Relaxed surfaces of ScRh4In4 (R-3m)

Miller indices refer to the conventional cell with roughly a = 4.5 Å, c = 27.4 Å. A slab's termination, or an adsorbate's site, needn't be the most stable one. Unless it was free, the lattice is the bulk crystal's, which may come from another functional.

A (0001) slab (4 In, 4 Rh and 1 Sc atoms), relaxed in RPBE:
9
Lattice="4.5822 0 0 -2.2911 3.9683 0 0 0 22.5349" pbc="T T F"
In 0 0 7.456
Rh 0 2.646 8.512
In 2.291 1.323 9.358
Rh 0 0 10.344
Sc 0 2.646 11.267
Rh 2.291 1.323 12.191
In 0 0 13.177
Rh 0 2.646 14.023
In 2.291 1.323 15.079

A (0001) slab with H added as an adsorbate (1 H, 12 In, 12 Rh and 3 Sc atoms), relaxed in RPBE with the first 15 atoms held:
28
Lattice="0 7.9366 0 -6.8733 3.9683 0 0 0 22.5349" pbc="T T F"
In 0 0 6.206
In -2.291 3.968 6.206
In -4.582 7.937 6.206
Rh -4.582 2.646 7.262
Rh 0 2.646 7.262
Rh -2.291 6.614 7.262
In -2.291 1.323 8.108
In -4.582 5.291 8.108
In 0 5.291 8.108
Rh 0 0 9.094
Rh -2.291 3.968 9.094
Rh -4.582 7.937 9.094
Sc -4.582 2.646 10.017
Sc 0 2.646 10.017
Sc -2.291 6.614 10.017
Rh -2.278 1.334 10.945
Rh -4.59 5.296 10.948
Rh -0.004 5.274 10.945
In 0 0.013 11.924
In -2.297 3.972 11.913
In -4.593 7.931 11.924
Rh -2.296 6.621 12.786
Rh -4.591 10.582 12.786
Rh -0.049 2.674 12.932
In -4.525 5.258 13.826
In -0.002 5.338 13.826
In -2.333 9.237 13.826
H -6.367 6.321 14.466

A (0001) slab with CH3 added as an adsorbate (1 C, 3 H, 12 In, 12 Rh and 3 Sc atoms), relaxed in RPBE with the first 15 atoms held:
31
Lattice="0 7.9366 0 -6.8733 3.9683 0 0 0 22.5349" pbc="T T F"
In 0 0 6.206
In -2.291 3.968 6.206
In -4.582 7.937 6.206
Rh -4.582 2.646 7.262
Rh 0 2.646 7.262
Rh -2.291 6.614 7.262
In -2.291 1.323 8.108
In -4.582 5.291 8.108
In 0 5.291 8.108
Rh 0 0 9.094
Rh -2.291 3.968 9.094
Rh -4.582 7.937 9.094
Sc -4.582 2.646 10.017
Sc 0 2.646 10.017
Sc -2.291 6.614 10.017
Rh -2.29 1.323 10.923
Rh -4.583 5.292 10.923
Rh 0 5.291 11.062
In -2.289 3.97 11.927
In -4.584 7.939 11.927
In 0 7.934 11.927
Rh 0 2.633 12.716
Rh -4.569 2.654 12.713
Rh -2.304 6.622 12.713
In -2.289 1.325 13.794
In -4.583 5.293 13.793
In 0 5.29 13.909
C -6.871 9.276 16.12
H -0.908 4.811 16.479
H -5.983 8.739 16.477
H -6.847 10.317 16.467

A (0001) slab with CH3 added as an adsorbate (1 C, 3 H, 12 In, 12 Rh and 3 Sc atoms), relaxed in RPBE with the first 15 atoms held:
31
Lattice="0 7.9366 0 -6.8733 3.9683 0 0 0 22.5349" pbc="T T F"
In 0 0 6.206
In -2.291 3.968 6.206
In -4.582 7.937 6.206
Rh -4.582 2.646 7.262
Rh 0 2.646 7.262
Rh -2.291 6.614 7.262
In -2.291 1.323 8.108
In -4.582 5.291 8.108
In 0 5.291 8.108
Rh 0 0 9.094
Rh -2.291 3.968 9.094
Rh -4.582 7.937 9.094
Sc -4.582 2.646 10.017
Sc 0 2.646 10.017
Sc -2.291 6.614 10.017
Rh -2.281 1.328 10.937
Rh -4.591 5.296 10.936
Rh 0 5.279 10.937
In 0 0.05 11.928
In -2.247 3.943 11.928
In -4.626 7.911 11.928
Rh -4.581 2.646 12.767
Rh -2.291 6.613 12.767
Rh 0 2.645 13.206
In -4.475 5.228 13.795
In -2.4 9.195 13.797
In -6.872 9.385 13.798
C -6.865 6.599 15.43
H -0.878 3.141 15.834
H -6.864 5.572 15.821
H -5.977 7.11 15.828
